Relaxed point defects in Zn3Al4O9 (P-1)

Each is one defect in a periodic cell, named by the atoms that it adds and removes. Nearby atoms may have rearranged, and its site needn't be the most stable one. Unless it was free, the lattice is the bulk crystal's, which may come from another functional.

One interstitial Cu atom (Al32CuO72Zn24, charge +3, atomic moments summing to 1.9 μB), loosely relaxed in r2SCAN:
129
Lattice="5.7572 -8.1514 -0.0098 5.7929 8.1546 -0.0048 1.4309 -2.0493 12.8522" pbc="T T T"
Al 2.9 -0.035 0.009
Al 5.775 8.119 0.006
O 7.218 -0.125 1.212
O 4.334 0.11 1.233
O 10.099 0.109 1.213
O 1.442 -0.142 1.267
Al 7.21 -2.031 1.364
Al 4.333 2.025 1.374
Al 10.11 2.025 1.36
Al 7.231 6.104 1.393
O 4.316 -4.199 1.532
O 7.213 -3.967 1.526
O 4.333 3.957 1.548
O 7.228 4.173 1.549
Al 5.766 -4.085 2.742
Al 8.645 -4.078 2.735
Al 8.677 4.059 2.743
O 5.602 -5.975 2.76
O 2.72 -2.189 2.823
O 5.923 -2.194 2.776
O 8.489 -2.176 2.795
Zn 4.331 -1.082 2.779
Zn 10.1 -1.07 2.777
Zn 7.219 1.048 2.786
Zn 1.439 1.071 2.796
O 3.058 2.167 2.801
O 5.612 2.169 2.775
O 8.837 2.16 2.779
Al 5.785 4.063 2.76
O 5.95 5.962 2.804
O 4.342 -4.231 4.105
O 7.194 -3.929 4.105
O 4.356 3.917 4.127
O 7.217 4.224 4.125
Al 1.43 -2.022 4.194
Al 7.195 -2.001 4.177
Al 4.355 2 4.179
Al 10.126 1.986 4.168
O 1.394 -0.159 4.349
O 7.086 -0.174 4.302
O 4.386 0.13 4.349
O 10.244 0.141 4.302
Al 5.756 -8.144 5.576
O 5.71 -6.206 5.574
Zn 8.642 -4.042 5.563
Cu 2.894 -0.001 5.554
Al 5.791 0.002 5.581
Zn 8.681 -0.003 5.561
O 5.73 1.936 5.577
O 3.031 1.968 5.63
O 8.804 2.013 5.584
Zn 8.659 4.047 5.577
Zn 5.701 -4.057 5.673
O 2.68 -1.978 5.71
O 5.907 -1.968 5.69
O 8.419 -2 5.698
Zn 5.76 4.09 5.685
O 5.966 6.193 5.694
Zn 7.142 -5.954 6.939
O 7.137 -8.192 7.036
O 4.46 -0.005 7.037
O 10.378 0.006 7.045
Zn 7.303 2.037 6.997
O 7.256 -3.969 7.149
O 9.935 -4.038 7.139
Zn 4.353 -2.126 7.094
Zn 10.057 -2.009 7.113
O 7.006 -0.033 7.063
Zn 4.484 2.19 7.133
Zn 4.315 -6.114 7.169
O 4.164 -4.094 7.171
Al 7.194 -2.024 7.152
O 7.284 4.171 7.159
Al 7.187 6.053 7.153
Zn 2.927 0.183 8.267
O 8.532 -2.159 8.42
O 2.774 -2.116 8.438
O 5.852 -1.851 8.424
O 11.645 -1.845 8.413
O 8.612 -6.014 8.636
Al 2.859 -4.035 8.593
Al 8.621 -3.986 8.56
Al 5.85 -0.039 8.584
Al 11.48 -0.039 8.58
O 5.78 -6.283 8.658
O 5.763 1.871 8.675
O 8.624 2.176 8.663
O 7.089 -8.02 9.92
O 9.91 -4.208 9.947
Zn 5.761 -3.084 9.941
Zn 11.536 -3.083 9.93
O 4.414 0.117 9.897
Al 7.164 -6.082 10.024
O 4.14 -4.215 9.993
O 7.364 -4.222 9.97
Zn 8.637 -1.004 9.981
O 7.035 0.135 10.003
O 10.262 0.119 9.97
Al 7.212 2.037 10.01
Al 10.094 2.032 10.016
O 7.382 3.933 10.006
Al 4.348 2.075 10.051
Zn 2.839 -1.149 10.197
O 5.752 -6.261 11.227
O 8.641 -6.007 11.214
O 5.754 1.893 11.239
O 8.659 2.124 11.233
Al 8.638 -4.067 11.394
Al 5.77 -0.035 11.421
Al 11.534 -0.033 11.403
Al 8.659 4.025 11.439
O 8.644 -2.166 11.543
O 5.743 -1.937 11.543
O 11.548 -1.937 11.529
O 2.873 -2.243 11.65
O 7.031 -8.304 12.791
Zn 8.634 -7.175 12.805
Zn 5.763 -5.091 12.814
O 4.15 -4 12.846
O 7.365 -3.969 12.8
O 9.918 -3.971 12.797
Al 7.205 -2.056 12.811
Al 10.089 -2.056 12.802
O 4.478 -0.15 12.804
O 7.037 -0.141 12.815
O 10.266 -0.141 12.8
Zn 8.654 0.961 12.82
Zn 5.762 3.068 12.827
O 7.38 4.155 12.844

One interstitial Cu atom (Al32CuO72Zn24, charge -1), loosely relaxed in r2SCAN:
129
Lattice="5.7572 -8.1514 -0.0098 5.7929 8.1546 -0.0048 1.4309 -2.0493 12.8522" pbc="T T T"
O 5.936 -1.906 0.017
O 8.496 -1.91 0.007
O 1.449 -0.122 1.229
O 4.331 0.108 1.233
O 10.114 0.101 1.201
O 7.218 -0.121 1.253
Al 1.44 -2.037 1.392
Al 7.199 -2.037 1.422
Al 4.341 2.022 1.377
Al 10.108 2.017 1.352
O 4.301 -4.211 1.507
O 7.201 -3.957 1.485
O 4.341 3.957 1.539
O 7.232 4.181 1.529
O 5.58 -6.007 2.731
Al 8.656 -4.085 2.742
Zn 10.088 -1.115 2.75
O 8.8 2.121 2.731
Al 5.725 -4.093 2.771
O 2.712 -2.187 2.797
O 5.905 -2.197 2.797
O 8.473 -2.182 2.804
Zn 4.324 -1.07 2.826
Zn 1.436 1.019 2.833
O 3.073 2.146 2.764
O 5.641 2.163 2.755
Al 8.666 4.046 2.753
Al 5.788 4.064 2.781
O 5.949 5.947 2.767
Zn 7.212 0.99 2.872
O 7.212 -3.942 3.913
O 4.265 -4.273 4.035
Al 10.027 1.911 4.142
O 4.383 3.916 4.105
O 7.211 4.207 4.09
Al 4.424 1.956 4.172
Al 7.227 6.109 4.208
Al 7.171 -2.06 4.254
O 1.312 -0.236 4.318
O 10.083 0.007 4.27
O 4.481 0.101 4.331
O 7.104 -0.231 4.366
Cu 7.118 -5.523 5.103
O 5.466 -6.483 5.423
O 3.201 1.923 5.488
Zn 2.951 -4.08 5.585
Al 11.488 -0.103 5.559
Al 5.777 -0.013 5.632
O 5.77 1.941 5.61
O 8.718 2.025 5.58
O 2.659 -2.053 5.721
Zn 2.859 -0.003 5.662
Zn 8.659 -0.022 5.651
O 5.924 6.111 5.701
Zn 8.649 -4.039 5.799
O 8.402 -2.065 5.782
O 5.922 -1.991 5.782
Zn 5.755 4.026 5.75
Zn 5.845 -4.021 6.23
Zn 7.264 2.066 7.027
O 7.017 -8.274 7.068
Zn 4.344 -6.144 7.095
O 4.553 0.025 7.101
O 7.061 -0.032 7.127
O 10.3 -0.044 7.086
O 4.153 -4.091 7.245
Zn 4.29 -1.991 7.183
Zn 10.102 -2.044 7.184
Zn 4.279 2.042 7.184
O 7.28 4.154 7.185
Al 7.218 6.096 7.181
Zn 7.152 -5.893 7.315
O 9.973 -4.079 7.271
Al 7.248 -1.932 7.335
O 7.235 -3.716 7.665
O 2.767 -2.2 8.466
O 11.664 -1.878 8.466
O 5.829 -1.768 8.53
Al 11.572 -0.049 8.549
Al 2.85 -4.044 8.592
O 8.667 -2.063 8.563
Al 5.758 0.025 8.602
O 5.759 -6.276 8.735
Al 8.665 -3.928 8.729
O 5.774 1.917 8.716
O 8.642 2.175 8.69
O 8.632 -5.937 8.76
Zn 5.788 -3.099 9.934
O 7.049 -8.006 10.006
Al 4.32 -6.121 10.022
O 4.154 -4.219 10.013
Zn 11.557 -3.091 9.953
Zn 2.879 -0.995 9.978
O 10.292 0.136 9.989
O 4.478 0.152 10.013
O 7.051 0.167 10.029
Al 7.218 2.042 10.021
O 7.392 3.926 10.024
Al 7.219 -6.116 10.099
O 9.94 -4.195 10.077
Zn 8.667 -0.923 10.078
Al 4.334 2.052 10.064
O 7.374 -4.227 10.158
O 8.677 2.14 11.25
O 5.755 -6.246 11.276
O 8.672 -6.019 11.299
O 5.777 1.925 11.274
Al 2.884 -4.08 11.415
Al 5.771 -0.021 11.409
Al 11.549 -0.03 11.388
Al 8.652 -4.087 11.485
O 11.54 -1.94 11.546
O 2.882 -2.167 11.563
O 8.651 -2.161 11.604
O 5.768 -1.936 11.561
O 7.023 -8.306 12.8
Zn 8.637 -7.209 12.838
Zn 5.761 -5.063 12.825
O 4.148 -3.965 12.83
Al 4.327 -2.055 12.822
Al 7.204 -2.052 12.841
Al 10.095 -2.054 12.833
O 4.5 -0.146 12.817
O 7.046 -0.136 12.822
O 10.268 -0.147 12.798
Zn 8.664 0.968 12.821
Zn 5.777 3.088 12.834
O 7.396 4.186 12.818
Al 7.228 6.096 12.814

One interstitial Cu atom (Al32CuO72Zn24, atomic moments summing to 0.8 μB), loosely relaxed in r2SCAN:
129
Lattice="5.7572 -8.1514 -0.0098 5.7929 8.1546 -0.0048 1.4309 -2.0493 12.8522" pbc="T T T"
O 5.937 -1.908 -0.005
O 8.492 -1.908 -0.011
O 1.447 -0.127 1.235
O 7.218 -0.117 1.245
O 4.33 0.111 1.241
O 10.111 0.112 1.222
Al 1.444 -2.037 1.406
Al 7.209 -2.028 1.401
Al 4.342 2.026 1.383
Al 10.113 2.024 1.376
O 4.313 -4.197 1.545
O 7.211 -3.957 1.514
O 4.352 3.965 1.546
O 7.242 4.188 1.553
Al 8.675 -4.064 2.733
O 5.6 -5.994 2.777
Al 2.885 -4.085 2.784
Al 5.748 -4.077 2.773
O 2.721 -2.171 2.827
O 5.924 -2.191 2.799
O 8.491 -2.163 2.796
Zn 4.34 -1.056 2.834
Zn 10.105 -1.076 2.781
Zn 1.451 1.001 2.809
O 3.072 2.16 2.793
O 5.643 2.179 2.767
O 8.817 2.15 2.77
Al 5.798 4.08 2.79
O 5.957 5.966 2.794
Zn 7.223 1.015 2.853
O 7.249 -3.913 3.978
O 4.315 -4.248 4.102
O 4.39 3.938 4.116
O 7.217 4.222 4.115
Al 1.432 -2.022 4.234
Al 7.198 -2.022 4.231
Al 10.033 1.941 4.186
Al 4.435 1.978 4.188
O 4.458 0.13 4.347
O 10.127 0.064 4.309
O 1.318 -0.197 4.355
O 7.104 -0.204 4.353
Cu 7.15 -5.64 4.973
O 5.467 -6.401 5.537
O 3.202 2.008 5.544
Zn 2.891 -4.087 5.613
Al 11.489 -0.081 5.604
Al 5.781 -0.014 5.627
O 5.774 1.943 5.612
O 8.71 2.028 5.594
Zn 8.739 -4.005 5.709
O 2.655 -2.039 5.743
O 5.93 -2.001 5.742
O 8.426 -2.043 5.74
Zn 2.89 0.006 5.672
Zn 8.65 -0.018 5.654
O 5.934 6.135 5.724
Zn 5.779 4.032 5.782
Zn 5.728 -4.057 6.012
Zn 7.249 2.049 7.044
O 7.011 -8.228 7.097
O 7.057 -0.055 7.11
O 10.288 -0.052 7.106
O 4.55 0.001 7.088
O 4.156 -4.096 7.239
Zn 4.285 -2.019 7.184
Al 7.227 -2.001 7.246
Zn 10.097 -2.049 7.196
Zn 4.343 2.04 7.207
Zn 10.063 1.996 7.175
O 7.277 4.157 7.204
Al 7.217 6.107 7.203
Zn 7.171 -6.049 7.262
O 10.005 -4.083 7.253
O 7.305 -3.862 7.379
O 2.766 -2.197 8.476
O 8.593 -2.138 8.509
O 11.653 -1.874 8.476
O 5.852 -1.839 8.481
Al 2.846 -4.039 8.609
Al 11.545 -0.051 8.585
Al 5.772 -0.024 8.594
O 5.742 -6.278 8.732
O 8.628 -5.961 8.73
Al 8.65 -3.989 8.653
O 5.781 1.891 8.704
O 8.63 2.171 8.699
O 7.031 -8.007 10.019
O 4.145 -4.218 10.019
O 9.925 -4.209 10.04
Zn 5.77 -3.097 9.952
Zn 11.544 -3.1 9.966
Zn 2.864 -0.99 9.993
Zn 8.648 -0.968 10.019
O 4.479 0.129 9.998
O 7.045 0.146 10.017
O 10.267 0.128 10.001
Al 7.208 2.032 10.029
Al 10.096 2.034 10.046
O 7.38 3.92 10.031
Al 7.196 -6.116 10.08
O 7.365 -4.226 10.074
Al 4.325 2.034 10.055
O 5.744 -6.242 11.279
O 8.65 -6.014 11.277
O 5.764 1.916 11.267
O 8.659 2.136 11.264
Al 2.872 -4.082 11.425
Al 8.646 -4.077 11.446
Al 5.764 -0.024 11.41
Al 11.54 -0.026 11.411
O 2.874 -2.167 11.573
O 8.648 -2.16 11.584
O 5.762 -1.935 11.561
O 11.533 -1.935 11.555
O 7.023 -8.296 12.822
Zn 8.632 -7.192 12.83
Zn 5.757 -5.064 12.84
O 4.144 -3.965 12.841
Al 4.325 -2.054 12.824
Al 7.203 -2.05 12.835
Al 10.094 -2.049 12.831
O 4.492 -0.14 12.826
O 7.039 -0.136 12.825
O 10.264 -0.137 12.821
Zn 8.655 0.969 12.836
Zn 5.776 3.089 12.827
O 7.394 4.188 12.835
Al 7.219 6.1 12.822

One interstitial Cu atom (Al32CuO72Zn24, charge +2, atomic moments summing to 1 μB), loosely relaxed in r2SCAN:
129
Lattice="5.7572 -8.1514 -0.0098 5.7929 8.1546 -0.0048 1.4309 -2.0493 12.8522" pbc="T T T"
O 5.606 -6.251 -0.008
Zn 7.211 -5.121 -0.003
O 5.936 -1.908 -0.002
O 8.488 -1.906 0.002
O 3.046 1.899 0
O 1.446 -0.202 1.16
O 10.132 0.119 1.244
O 7.218 -0.097 1.251
O 4.307 0.118 1.255
Al 7.208 -1.997 1.406
Al 4.332 2.02 1.379
Al 10.117 2.024 1.374
Al 7.231 6.061 1.368
O 4.332 -4.208 1.568
O 7.212 -3.937 1.571
O 4.315 3.943 1.57
O 7.232 4.156 1.558
Zn 1.397 0.8 2.67
Al 5.745 -4.013 2.774
Al 8.671 -4.006 2.757
O 2.72 -2.188 2.822
O 5.922 -2.149 2.816
O 8.49 -2.133 2.838
Zn 4.318 -1.029 2.846
Zn 10.119 -1.04 2.828
Zn 7.212 1.052 2.842
O 5.585 2.17 2.794
O 8.862 2.155 2.805
Al 5.786 4.065 2.793
Al 8.67 4.062 2.779
O 5.95 5.955 2.799
O 5.69 -5.965 2.871
O 2.961 2.18 2.911
O 4.365 -4.231 4.139
O 7.197 -3.874 4.123
O 4.345 3.931 4.134
O 7.212 4.201 4.118
Al 1.435 -2.04 4.231
Al 7.191 -1.953 4.238
Al 4.397 1.995 4.236
Al 10.081 1.991 4.223
Cu 7.244 -5.901 4.409
O 1.348 -0.198 4.357
O 7.103 -0.139 4.371
O 4.415 0.167 4.384
O 10.235 0.163 4.362
O 5.779 -6.189 5.606
Al 11.55 -0.071 5.637
Al 5.773 0.014 5.646
O 5.685 1.979 5.645
O 8.831 2.044 5.632
O 2.964 2.059 5.619
Zn 8.648 4.063 5.638
Zn 8.735 -3.951 5.672
O 2.646 -2.064 5.743
O 5.918 -1.953 5.731
O 8.424 -1.988 5.745
Zn 2.929 -0.06 5.726
Zn 8.676 0.019 5.664
O 5.937 6.148 5.729
Zn 5.764 4.061 5.798
Zn 5.645 -3.969 5.857
O 7.05 -8.209 7.083
O 4.532 0.014 7.099
O 7.044 -0.031 7.108
O 10.342 0.014 7.079
Zn 7.251 2.04 7.083
Zn 7.218 -6.097 7.223
O 4.183 -4.094 7.224
O 9.976 -4.087 7.228
O 7.264 -3.998 7.169
Zn 4.281 -2.024 7.215
Al 7.198 -2.014 7.211
Zn 10.075 -2.022 7.209
Zn 10.093 2.03 7.239
O 7.272 4.133 7.207
Al 7.214 6.083 7.21
Zn 4.352 2.047 7.251
O 2.756 -2.211 8.475
O 8.534 -2.193 8.468
O 5.858 -1.859 8.465
O 11.643 -1.863 8.461
Al 2.849 -4.05 8.62
Al 8.634 -4.026 8.624
Al 5.776 -0.032 8.61
Al 11.564 -0.044 8.601
O 5.773 -6.273 8.707
O 8.623 -5.972 8.709
O 5.782 1.883 8.718
O 8.633 2.166 8.696
O 7.04 -8.015 10.018
O 4.147 -4.233 10.012
O 7.36 -4.232 10.034
O 9.919 -4.213 10.024
Zn 5.761 -3.104 9.964
Zn 11.543 -3.106 9.96
Zn 2.87 -1.003 9.997
Zn 8.642 -0.994 10.002
O 4.479 0.121 10.005
O 7.046 0.132 10.022
O 10.265 0.118 9.988
Al 7.208 2.022 10.042
O 7.375 3.909 10.028
Al 7.199 -6.123 10.073
Al 4.33 2.032 10.069
Al 10.1 2.022 10.051
O 5.749 -6.253 11.273
O 8.648 -6.009 11.278
O 5.761 1.901 11.279
O 8.662 2.122 11.258
Al 8.644 -4.072 11.434
Al 5.761 -0.028 11.418
Al 11.544 -0.029 11.41
Al 8.66 4.051 11.411
O 2.873 -2.192 11.554
O 8.647 -2.162 11.581
O 5.761 -1.941 11.566
O 11.532 -1.938 11.558
Zn 5.767 -5.083 12.831
O 4.151 -4.003 12.824
Al 4.331 -2.084 12.793
Al 7.202 -2.048 12.835
Al 10.093 -2.047 12.832
O 7.031 -0.14 12.837
O 10.275 -0.137 12.831
Zn 8.651 0.952 12.819
Zn 5.76 3.073 12.834
O 7.381 4.153 12.822
Al 7.211 6.071 12.788

One interstitial Cu atom (Al64CuO144Zn48, charge +1), relaxed in r2SCAN:
257
Lattice="11.5322 -8.1499 -0.0172 -11.568 -8.1562 0.0121 -1.4488 -6.1037 -12.8547" pbc="T T T"
O 1.251 -16.171 -12.859
O 4.475 -16.167 -12.861
O 7.025 -16.17 -12.865
O 1.268 -8.021 -12.855
Al -1.449 -6.106 -12.853
O -7.073 -16.175 -12.846
O -4.524 -16.176 -12.845
Al -10.128 -14.263 -12.844
Al -7.238 -14.261 -12.849
O -1.281 -8.02 -12.849
O -11.569 -14.376 -11.577
O -5.795 -14.375 -11.583
O -0.018 -14.372 -11.597
O 5.752 -14.369 -11.604
O -8.683 -14.145 -11.589
O -2.908 -14.144 -11.598
O 2.865 -14.127 -11.629
O 8.641 -14.14 -11.612
Al -0.031 -16.281 -11.452
Al 5.754 -16.278 -11.454
Al 2.87 -12.214 -11.461
Al -2.923 -20.383 -11.448
Al -5.802 -16.287 -11.427
Al -8.677 -12.234 -11.442
Al -2.902 -12.23 -11.446
Al -0.007 -8.133 -11.433
O -2.924 -18.447 -11.285
O 2.855 -18.447 -11.301
O -5.801 -18.223 -11.279
O -0.029 -18.218 -11.298
O -2.903 -10.294 -11.281
O 2.869 -10.29 -11.286
O -5.777 -10.067 -11.28
O -0.006 -10.069 -11.286
O -1.635 -20.234 -10.056
Al -4.363 -18.34 -10.058
Al -1.479 -18.348 -10.06
Al 1.4 -18.35 -10.095
O -1.325 -16.446 -10.053
Zn 2.871 -15.263 -10.087
O -1.621 -12.08 -10.052
O 4.152 -12.083 -10.06
Al -7.21 -10.198 -10.058
Al -4.337 -10.192 -10.058
Al 1.43 -10.186 -10.061
Al 4.322 -10.186 -10.053
O -7.087 -16.447 -10.028
O -4.524 -16.432 -10.005
O 1.252 -16.425 -10.016
O 4.466 -16.436 -10.04
Zn -8.683 -15.313 -10.003
Zn -2.92 -15.302 -10.011
Zn -11.572 -13.222 -9.973
Zn -5.793 -13.221 -9.98
Zn -0.024 -13.213 -9.992
Zn 5.76 -13.203 -10.004
O -9.952 -12.097 -10.026
O -7.393 -12.082 -10.043
O -4.178 -12.093 -10.031
O 1.598 -12.097 -10.039
O 7.377 -12.087 -10.045
Al -1.45 -10.188 -10.05
O -4.491 -8.278 -10.016
O -1.291 -8.293 -10.033
O 1.273 -8.278 -10.013
Zn -2.877 -7.15 -10.007
O -2.892 -18.484 -8.718
O -0.05 -18.189 -8.738
O -8.658 -10.332 -8.749
O -2.874 -10.333 -8.715
O 2.9 -10.335 -8.719
O -5.8 -10.031 -8.709
O -0.024 -10.04 -8.723
O 5.746 -10.037 -8.729
Al -5.82 -16.271 -8.601
Al -0.111 -16.265 -8.63
Al -8.659 -12.288 -8.617
Al -2.889 -12.269 -8.619
Al 2.885 -12.265 -8.628
Al 8.664 -12.266 -8.632
Al -5.734 -8.106 -8.611
Al -0.021 -8.117 -8.606
O -5.9 -14.444 -8.477
O -0.139 -14.44 -8.489
O 5.678 -14.426 -8.5
O -8.568 -14.116 -8.478
O -2.803 -14.106 -8.487
O 2.982 -14.119 -8.487
O -0.102 -6.291 -8.483
O -2.771 -5.953 -8.482
Cu 2.828 -16.591 -7.896
Al -7.231 -14.272 -7.208
Zn -4.331 -14.273 -7.189
Al -1.469 -14.25 -7.216
Zn 1.411 -14.23 -7.164
Al 4.356 -14.216 -7.22
O -7.293 -12.305 -7.211
O -1.51 -12.301 -7.222
O 4.264 -12.304 -7.224
O -9.987 -12.249 -7.218
O -4.222 -12.224 -7.221
O 1.561 -12.225 -7.225
O 7.336 -12.215 -7.236
Zn -10.263 -10.307 -7.173
Zn -4.336 -10.195 -7.213
Zn 1.416 -10.193 -7.219
Zn 7.179 -10.188 -7.227
Zn -4.296 -6.105 -7.171
Al -1.433 -6.108 -7.216
Zn 1.465 -6.129 -7.189
O -1.488 -4.142 -7.215
Zn -1.572 -18.345 -7.058
O -4.593 -16.303 -7.098
O -1.36 -16.252 -7.12
O 1.081 -16.297 -7.14
Zn -1.49 -10.199 -7.07
Zn 4.267 -10.192 -7.07
O 1.209 -8.152 -7.105
O -6.97 -8.066 -7.133
O -4.527 -8.144 -7.094
O -1.294 -8.102 -7.116
O 4.471 -8.099 -7.123
Zn -7.21 -10.3 -6.959
O -2.695 -14.256 -5.756
O 3.102 -14.294 -5.767
Zn -5.717 -12.259 -5.77
Zn 0.007 -12.204 -5.786
Zn 5.809 -12.196 -5.798
O -2.664 -6.111 -5.755
O 3.103 -6.113 -5.765
Zn 0.006 -4.094 -5.77
Zn -2.965 -16.29 -5.675
O -5.96 -14.317 -5.739
O -0.19 -14.322 -5.748
O 5.613 -14.302 -5.745
Zn 8.65 -12.219 -5.652
Zn -2.9 -8.156 -5.681
Al 5.741 -8.155 -5.651
Zn 2.847 -8.149 -5.681
O -0.161 -6.163 -5.743
O -0.023 -18.262 -5.63
Al -0.091 -16.308 -5.638
Zn -8.691 -12.244 -5.62
Zn -2.89 -12.219 -5.644
Zn 2.881 -12.223 -5.644
O -8.846 -10.179 -5.638
O -3.028 -10.198 -5.63
O 2.737 -10.195 -5.642
O 8.499 -10.187 -5.642
O -5.727 -10.099 -5.625
O 0.032 -10.114 -5.642
O 5.797 -10.109 -5.646
Al -0.022 -8.157 -5.644
Al -5.749 -8.14 -5.627
Zn 2.842 -16.294 -5.464
O 1.249 -16.459 -4.364
O -1.403 -16.119 -4.372
O -4.428 -8.304 -4.364
O 1.318 -8.306 -4.379
O 7.08 -8.301 -4.383
O -1.352 -7.972 -4.375
O 4.41 -7.967 -4.385
Al -1.472 -14.293 -4.251
Al 4.347 -14.281 -4.255
O -7.081 -7.97 -4.347
Al 4.33 -6.143 -4.261
O 1.394 -12.088 -4.153
O 7.167 -12.078 -4.152
Al -10.181 -10.158 -4.219
Al -4.35 -10.144 -4.231
Al 1.408 -10.145 -4.248
Al 7.177 -10.138 -4.249
Al -1.445 -6.149 -4.249
O 1.398 -3.924 -4.152
O -7.233 -12.37 -4.141
O -1.455 -12.377 -4.138
O 4.321 -12.376 -4.149
O -4.38 -12.081 -4.14
O -1.44 -4.225 -4.134
O 3.028 -14.144 -2.865
Zn -1.458 -9.198 -2.873
Zn 4.311 -9.195 -2.887
Zn 10.079 -9.193 -2.882
Zn 1.425 -7.104 -2.859
Zn 7.198 -7.099 -2.864
O 3.035 -5.974 -2.86
Zn 1.398 -15.246 -2.83
O -2.758 -14.133 -2.846
O -0.194 -14.121 -2.829
Al -5.802 -12.225 -2.805
Al -2.912 -12.227 -2.795
Al -0.03 -12.225 -2.814
Al 2.86 -12.228 -2.81
Al 5.748 -12.219 -2.817
O -8.864 -10.315 -2.828
O -5.629 -10.334 -2.805
O -3.074 -10.323 -2.82
O 0.139 -10.336 -2.815
O 2.696 -10.323 -2.835
O 5.909 -10.33 -2.816
O 8.467 -10.318 -2.838
Zn -7.226 -9.22 -2.841
Zn -4.344 -7.106 -2.84
O -5.937 -5.966 -2.812
O -2.736 -5.982 -2.844
O -0.171 -5.969 -2.824
O 5.602 -5.961 -2.839
Al -2.899 -4.074 -2.794
Al -0.02 -4.077 -2.801
Al 2.878 -4.069 -2.803
O 0.144 -2.182 -2.801
O -1.474 -12.346 -1.576
O 4.297 -12.348 -1.589
O -4.352 -12.121 -1.574
O 1.424 -12.124 -1.586
O -1.462 -4.193 -1.57
O 4.316 -4.181 -1.587
O -4.336 -3.966 -1.569
O 1.44 -3.963 -1.583
Al -1.477 -14.28 -1.426
Al -4.349 -10.187 -1.406
Al 1.422 -10.184 -1.424
Al 7.196 -10.18 -1.426
Al -7.229 -6.132 -1.417
Al -1.458 -6.13 -1.425
Al 4.317 -6.12 -1.439
Al 1.436 -2.031 -1.411
O -4.348 -8.272 -1.256
O 1.425 -8.268 -1.271
O 7.203 -8.265 -1.277
O -7.237 -8.043 -1.26
O -1.464 -8.041 -1.27
O 4.311 -8.032 -1.286
O 10.088 -8.036 -1.283
O -10.124 -8.273 -1.248
O -0.202 -14.394 -0.011
Zn 1.408 -13.29 -0.015
Zn -7.234 -11.179 0.007
Zn -1.461 -11.178 -0.004
Zn 4.314 -11.178 -0.021
O 0.151 -10.069 -0.006
Al -2.904 -8.157 0.001
Al -0.019 -8.153 -0.008
Al 2.865 -8.146 -0.025
Al 5.762 -8.144 -0.028
Al 8.646 -8.15 -0.016
O -8.507 -6.243 -0.002
O -5.958 -6.243 0
O -2.732 -6.241 -0.005
O -0.184 -6.24 -0.009
O 3.04 -6.23 -0.022
O 5.59 -6.231 -0.023
O 8.817 -6.235 -0.021
Zn -4.344 -5.137 -0.001
Zn 1.423 -5.128 -0.006
Zn 7.205 -5.127 -0.011
Zn -1.443 -3.024 0.002
